Relaxed structures: CdS0.625Te0.375/CdSe on CdSe(110)

Each layer is strained to the substrate's lattice, and an alloy is one quasirandom cell.

Bulk CdS0.625Te0.375, strained in its (110) plane (CdS0.625Te0.375), relaxed in r2SCAN+rVV10:
{"group": "Pm", "cell": {"a": 8.648, "b": 8.629, "c": 12.23, "beta": 90.0}, "sites": [["Cd", "1a", 0.0005, 0, 0.0303], ["Cd", "1a", 0.0181, 0, 0.5064], ["Cd", "1a", 0.4788, 0, 0.483], ["Cd", "1a", 0.4986, 0, 0.0247], ["Cd", "1b", 0.0022, 0.5, 0.4923], ["Cd", "1b", 0.0172, 0.5, 0.0145], ["Cd", "1b", 0.4811, 0.5, 0.0093], ["Cd", "1b", 0.5014, 0.5, 0.4687], ["Cd", "2c", 0.2325, 0.269, 0.7538], ["Cd", "2c", 0.2481, 0.2514, 0.2532], ["Cd", "2c", 0.7506, 0.2683, 0.239], ["Cd", "2c", 0.7699, 0.2499, 0.738], ["S", "1a", 0.2392, 0, 0.3653], ["S", "1b", 0.2431, 0.5, 0.3676], ["S", "1b", 0.2447, 0.5, 0.8834], ["S", "1b", 0.759, 0.5, 0.3677], ["S", "2c", 0.0059, 0.257, 0.1335], ["S", "2c", 0.0086, 0.2562, 0.6159], ["S", "2c", 0.4933, 0.2571, 0.1332], ["Te", "1a", 0.2452, 0, 0.8824], ["Te", "1a", 0.7541, 0, 0.8834], ["Te", "1a", 0.757, 0, 0.3675], ["Te", "1b", 0.7534, 0.5, 0.8829], ["Te", "2c", 0.4942, 0.2567, 0.6186]]}

A superlattice of the two layers (64 Cd, 20 S, 32 Se and 12 Te atoms), relaxed in r2SCAN:
128
Lattice="8.6479 0 0 0 12.23 0 0 0 34.5531" pbc="T T T"
Cd 4.332 5.863 0.913
S 6.525 4.544 1.012
S 2.135 10.753 1.034
Cd 0.143 0.105 1.126
S 2.133 4.549 1.078
Te 6.499 10.747 1.056
Cd 4.167 0.061 1.213
Cd 0.005 6.005 1.151
Cd 6.484 2.949 3.004
Te 4.271 7.565 3.113
Cd 2.005 9.211 3.052
S 0.049 1.653 3.15
S 4.268 1.65 3.217
Cd 2.153 3.123 3.202
S 0.077 7.528 3.233
Cd 6.659 9.007 3.233
Te 6.547 4.491 5.349
Cd 4.144 5.909 5.336
Cd 4.312 0.303 5.412
Cd -0.001 0.386 5.372
S 2.072 4.469 5.389
Cd 0.155 6.184 5.426
Te 2.116 10.803 5.359
Te 6.522 10.809 5.376
Cd 6.654 9.039 7.542
S 0.051 1.636 7.597
S 4.271 1.635 7.612
Cd 2.15 3.1 7.558
S 0.071 7.548 7.606
Te 4.276 7.564 7.566
Cd 6.494 2.934 7.673
Cd 2.018 9.224 7.676
Cd 4.168 0.103 9.689
Cd 0.137 0.168 9.689
S 2.111 4.515 9.69
S 6.561 4.507 9.676
Cd 4.343 5.764 9.696
Cd 0.015 6.021 9.694
S 2.117 10.802 9.675
Te 6.513 10.779 9.728
Cd 6.494 2.937 11.679
Cd 2.02 9.208 11.663
S 4.269 1.645 11.761
S 0.056 1.65 11.773
Cd 2.152 3.119 11.832
S 0.074 7.534 11.791
Te 4.272 7.545 11.841
Cd 6.652 9.015 11.903
Cd 4.317 0.289 13.943
Cd -0.001 0.382 13.982
S 2.073 4.464 14.02
Te 6.552 4.489 14.007
Cd 0.153 6.189 13.989
Te 2.116 10.803 13.964
Te 6.526 10.809 14.049
Cd 4.151 5.901 14.088
S 0.027 1.594 16.231
S 4.292 1.588 16.163
Cd 2.155 3.03 16.156
S 0.04 7.588 16.15
Cd 6.483 2.917 16.319
Te 4.307 7.609 16.278
Cd 6.655 9.126 16.275
Cd 2.016 9.199 16.259
Cd 4.315 0.036 18.201
Cd 0.001 0.078 18.284
Se 2.129 4.529 18.341
Cd 0.008 6.121 18.256
Se 6.525 4.536 18.41
Se 2.14 10.758 18.38
Se 6.503 10.755 18.357
Cd 4.323 5.986 18.533
Se 4.326 1.501 20.447
Se 8.642 7.644 20.441
Se 8.645 1.504 20.523
Cd 2.156 3.021 20.52
Cd 2.156 9.18 20.517
Cd 6.489 9.201 20.505
Cd 6.49 3.027 20.58
Se 4.327 7.659 20.577
Cd 4.321 0.004 22.638
Cd 0.002 6.127 22.625
Se 2.159 4.585 22.66
Se 6.486 4.595 22.704
Cd 4.319 6.115 22.72
Se 2.166 10.692 22.69
Se 6.481 10.699 22.681
Cd 0.002 12.211 22.682
Se 0.002 1.528 24.833
Se 4.321 1.526 24.818
Cd 2.16 3.062 24.829
Se 0.003 7.629 24.819
Cd 6.49 9.159 24.832
Cd 6.487 3.052 24.857
Se 4.319 7.646 24.868
Cd 2.157 9.173 24.859
Cd 0.002 0.008 26.998
Cd 4.321 0.011 26.997
Se 2.156 4.569 27.006
Se 6.491 4.577 27.02
Cd 0.003 6.116 27
Cd 4.32 6.091 27.003
Se 2.16 10.708 27.015
Se 6.487 10.715 26.971
Se 4.323 7.666 29.125
Cd 6.491 9.186 29.122
Se 4.326 1.509 29.188
Se 8.645 1.51 29.177
Cd 2.16 3.032 29.167
Cd 6.488 3.044 29.181
Se 0.001 7.648 29.168
Cd 2.158 9.188 29.186
Se 2.162 4.588 31.307
Se 6.485 4.595 31.327
Cd 0.008 6.122 31.339
Cd 4.316 6.119 31.254
Se 6.48 10.695 31.292
Cd 0.003 12.214 31.347
Cd 4.322 0.014 31.389
Se 2.169 10.691 31.369
Se 4.289 7.587 33.442
Cd 6.483 9.066 33.378
Se 0.026 1.568 33.471
Cd 2.157 3.124 33.507
Cd 6.494 3.064 33.49
Se 4.301 1.564 33.551
Se 0.031 7.587 33.554
Cd 2.163 9.188 33.554
